Relaxed structures: P63/mmc InGaO3(11-20) on Pnnm FeAs2(101)

1 cell of InGaO3(11-20) on 2 of FeAs2(101), with [1-100] along [10-1]; the film is strained by +3.8% and −1.0% in the plane and −1.1% along its normal. The learned potential PET-MAD placed the film on the substrate, for up to three pairs of terminations. DFT then relaxed up to 6 Å on each side of the interface, with the rest of the substrate held and the rest of the film rigid, and the same atoms of each slab alone.

The interface (72 As, 36 Fe, 22 Ga, 22 In and 66 O atoms), relaxed in r2SCAN+rVV10:
218
Lattice="0 5.9724 0 -11.9042 0 0 0 0 53.76" pbc="T T F"
As -11.037 1.219 7.293
As -5.085 1.219 7.293
As -9.796 4.206 7.287
As -3.843 4.206 7.287
Fe -8.986 2.101 7.718
Fe -3.034 2.101 7.718
Fe -11.843 5.087 7.715
Fe -5.891 5.087 7.715
As -6.786 2.955 7.864
As -0.834 2.955 7.864
As -8.092 5.944 7.864
As -2.14 5.944 7.864
As -9.745 2.828 9.731
As -3.793 2.828 9.731
As -11.085 5.809 9.731
As -5.133 5.809 9.731
Fe -8.916 0.652 10.164
Fe -2.964 0.652 10.164
Fe -5.963 3.637 10.166
Fe -0.011 3.637 10.166
As -6.78 1.507 10.569
As -0.828 1.507 10.569
As -8.098 4.496 10.569
As -2.146 4.496 10.569
As -9.746 1.445 12.206
As -3.794 1.445 12.206
As -11.086 4.431 12.206
As -5.134 4.431 12.206
Fe -5.952 2.266 12.655
Fe 0 2.266 12.655
Fe -8.928 5.252 12.655
Fe -2.976 5.252 12.655
As -6.77 0.1 13.103
As -0.818 0.1 13.103
As -8.11 3.087 13.103
As -2.158 3.087 13.103
As -9.746 0.072 14.719
As -3.794 0.072 14.719
As -11.086 3.058 14.719
As -5.134 3.058 14.719
Fe -5.952 0.893 15.168
Fe 0 0.893 15.168
Fe -8.928 3.879 15.168
Fe -2.976 3.879 15.168
As -8.11 1.714 15.616
As -2.158 1.714 15.616
As -6.77 4.7 15.616
As -0.818 4.7 15.616
As -11.086 1.685 17.232
As -5.134 1.685 17.232
As -9.746 4.671 17.232
As -3.794 4.671 17.232
Fe -8.928 2.506 17.68
Fe -2.976 2.506 17.68
Fe -5.952 5.492 17.68
Fe 0 5.492 17.68
As -8.11 0.341 18.129
As -2.158 0.341 18.129
As -6.77 3.327 18.129
As -0.818 3.327 18.129
As -11.086 0.312 19.745
As -5.134 0.312 19.745
As -9.746 3.298 19.745
As -3.794 3.298 19.745
Fe -8.928 1.133 20.193
Fe -2.976 1.133 20.193
Fe -5.952 4.119 20.193
Fe 0 4.119 20.193
As -6.77 1.954 20.642
As -0.818 1.954 20.642
As -8.11 4.94 20.642
As -2.158 4.94 20.642
As -9.746 1.925 22.258
As -3.794 1.925 22.258
As -11.086 4.911 22.258
As -5.134 4.911 22.258
Fe -5.952 2.746 22.706
Fe 0 2.746 22.706
Fe -8.928 5.732 22.706
Fe -2.976 5.732 22.706
As -6.77 0.581 23.155
As -0.818 0.581 23.155
As -8.11 3.567 23.155
As -2.158 3.567 23.155
As -9.75 0.534 24.778
As -3.801 0.553 24.766
As -11.085 3.526 24.782
As -5.133 3.527 24.786
Fe -5.959 1.368 25.243
Fe -0.006 1.365 25.213
Fe -8.928 4.354 25.223
Fe -2.973 4.381 25.194
As -8.12 2.173 25.649
As -2.161 2.206 25.6
As -6.771 5.183 25.678
As -0.817 5.194 25.667
As -11.091 2.143 27.294
As -9.762 5.079 27.32
As -3.801 5.101 27.273
As -5.107 2.081 27.388
Fe -2.956 3.012 27.593
Fe 0 0.021 27.747
Fe -8.936 2.93 27.663
Fe -5.935 5.898 27.768
As -2.213 0.882 28.112
As -0.888 3.839 28.121
As -8.161 0.761 28.22
As -6.845 3.699 28.15
O -11.017 0.552 29.684
In -3.743 3.591 29.919
O -4.805 5.628 29.876
O -2.38 0.98 29.999
In -9.713 3.525 29.956
O -8.414 5.886 29.998
O -6.613 3.642 30.155
Ga -0.599 1.303 30.343
O -0.374 3.152 30.271
Ga -6.599 5.546 30.266
In -9.72 0.494 31.595
In -3.732 0.478 31.607
O -8.627 2.425 31.589
O -4.641 2.489 31.575
O -2.615 4.465 31.578
Ga -6.646 2.494 31.669
Ga -0.645 4.383 31.698
O -10.544 4.47 31.68
O -6.507 0.604 31.837
O -0.585 0.309 31.944
O -10.601 1.537 33.307
O -2.632 1.485 33.263
O -0.696 3.405 33.338
In -9.52 3.473 33.294
O -6.644 3.505 33.296
In -3.592 3.46 33.271
O -4.652 5.392 33.304
O -8.551 5.468 33.278
Ga -0.665 1.474 33.397
Ga -6.612 5.466 33.37
O -0.646 0.432 34.946
In -9.572 0.481 34.946
O -6.595 0.536 34.945
In -3.621 0.484 34.947
O -8.546 2.477 34.946
Ga -6.596 2.496 34.945
O -4.646 2.451 34.947
Ga -0.645 4.443 34.946
O -10.6 4.459 34.946
O -2.595 4.49 34.948
O -10.6 1.473 36.587
O -2.595 1.504 36.59
Ga -0.645 1.457 36.588
O -0.646 3.419 36.588
In -9.572 3.467 36.587
O -6.595 3.523 36.587
In -3.621 3.471 36.589
O -4.646 5.437 36.589
O -8.546 5.463 36.588
Ga -6.596 5.482 36.587
O -0.646 0.432 38.23
In -9.572 0.481 38.229
O -6.595 0.536 38.229
In -3.621 0.484 38.231
O -8.546 2.477 38.23
Ga -6.596 2.496 38.229
O -4.646 2.451 38.231
Ga -0.645 4.443 38.23
O -10.6 4.459 38.229
O -2.595 4.49 38.231
O -10.6 1.473 39.871
O -2.595 1.504 39.873
Ga -0.645 1.457 39.872
O -0.646 3.419 39.872
In -9.572 3.467 39.871
O -6.595 3.523 39.871
In -3.621 3.471 39.873
O -4.646 5.437 39.873
O -8.546 5.463 39.872
Ga -6.596 5.482 39.871
O -0.646 0.432 41.514
In -9.572 0.481 41.513
O -6.595 0.536 41.513
In -3.621 0.484 41.515
O -8.546 2.477 41.514
Ga -6.596 2.496 41.513
O -4.646 2.451 41.515
Ga -0.645 4.443 41.514
O -10.6 4.459 41.513
O -2.595 4.49 41.515
O -10.613 1.477 43.121
Ga -0.655 1.498 43.114
In -9.629 3.449 43.128
In -3.677 3.488 43.124
Ga -6.607 5.44 43.112
O -4.662 5.459 43.123
O -2.595 1.53 43.186
O -6.525 3.473 43.172
O -0.576 3.465 43.174
O -8.548 5.411 43.182
O -8.531 2.293 44.606
O -2.581 4.644 44.606
O -6.47 0.431 44.788
O -0.515 0.535 44.791
Ga -6.569 2.362 44.779
Ga -0.619 4.575 44.78
In -9.644 0.481 44.91
In -3.691 0.484 44.91
O -4.608 2.45 44.867
O -10.561 4.487 44.867
Ga -0.606 1.827 46.205
Ga -6.557 5.108 46.201
In -9.213 3.453 46.272
In -3.263 3.486 46.273
O -10.624 1.827 46.438
O -6.928 3.284 46.37
O -0.978 3.651 46.37
O -4.673 5.11 46.438
O -2.479 1.514 46.49
O -8.431 5.422 46.489

The strained slab of P63/mmc InGaO3(11-20) alone (22 Ga, 22 In and 66 O atoms), relaxed in r2SCAN+rVV10:
110
Lattice="0 5.9724 0 -11.9042 0 0 0 0 30.24" pbc="T T F"
O -2.455 1.53 6.879
O -10.607 1.837 6.911
O -4.655 5.125 6.911
O -8.407 5.431 6.879
O -6.902 3.301 6.985
O -0.951 3.662 6.986
In -9.196 3.461 7.083
In -3.245 3.501 7.085
Ga -0.586 1.843 7.152
Ga -6.537 5.119 7.151
In -9.631 0.491 8.444
In -3.679 0.499 8.445
O -4.588 2.47 8.484
O -10.541 4.491 8.482
O -6.434 0.446 8.559
O -0.481 0.544 8.559
Ga -6.548 2.375 8.57
Ga -0.598 4.588 8.571
O -8.508 2.302 8.741
O -2.558 4.66 8.742
O -10.594 1.493 10.23
O -2.567 1.539 10.163
Ga -0.631 1.508 10.235
In -9.601 3.463 10.222
O -6.505 3.485 10.176
In -3.649 3.5 10.228
O -0.56 3.478 10.177
O -8.519 5.426 10.164
Ga -6.582 5.455 10.235
O -4.642 5.467 10.23
O -0.622 0.445 11.836
In -9.548 0.494 11.835
O -6.571 0.549 11.835
In -3.597 0.497 11.837
O -8.522 2.489 11.836
Ga -6.572 2.509 11.835
O -4.622 2.463 11.837
O -10.576 4.472 11.835
O -2.571 4.503 11.837
Ga -0.622 4.455 11.836
O -10.576 1.485 13.477
O -2.571 1.516 13.479
Ga -0.622 1.469 13.478
O -0.622 3.431 13.478
In -9.548 3.48 13.477
O -6.571 3.535 13.477
In -3.597 3.483 13.479
O -4.622 5.449 13.479
O -8.522 5.475 13.478
Ga -6.572 5.495 13.477
O -0.622 0.445 15.119
In -9.548 0.494 15.119
O -6.571 0.549 15.119
In -3.597 0.497 15.12
O -8.522 2.489 15.12
Ga -6.572 2.509 15.118
O -4.622 2.463 15.121
O -10.576 4.472 15.119
O -2.571 4.503 15.121
Ga -0.622 4.455 15.12
O -10.576 1.485 16.761
O -2.571 1.516 16.763
Ga -0.622 1.469 16.762
O -0.622 3.431 16.761
In -9.548 3.48 16.761
O -6.571 3.535 16.76
In -3.597 3.483 16.762
O -4.622 5.449 16.762
O -8.522 5.475 16.762
Ga -6.572 5.495 16.76
O -0.622 0.445 18.403
In -9.548 0.494 18.403
O -6.571 0.549 18.402
In -3.597 0.497 18.404
O -8.522 2.489 18.403
Ga -6.572 2.509 18.402
O -4.622 2.463 18.404
O -10.576 4.472 18.403
O -2.571 4.503 18.405
Ga -0.622 4.455 18.404
O -10.588 1.489 20.011
Ga -0.631 1.51 20.004
In -9.605 3.462 20.017
In -3.653 3.5 20.014
Ga -6.583 5.453 20.002
O -4.638 5.471 20.013
O -2.571 1.543 20.076
O -6.501 3.486 20.062
O -0.552 3.477 20.063
O -8.524 5.423 20.072
O -8.508 2.305 21.496
O -2.557 4.657 21.496
O -6.446 0.443 21.678
O -0.491 0.547 21.68
Ga -6.545 2.374 21.669
Ga -0.595 4.587 21.67
In -9.62 0.493 21.8
In -3.667 0.496 21.8
O -4.584 2.463 21.757
O -10.537 4.499 21.757
Ga -0.582 1.84 23.094
Ga -6.533 5.12 23.09
In -9.189 3.465 23.162
In -3.239 3.498 23.163
O -10.6 1.839 23.328
O -6.904 3.296 23.259
O -0.954 3.663 23.26
O -4.649 5.123 23.328
O -2.455 1.526 23.38
O -8.407 5.434 23.379
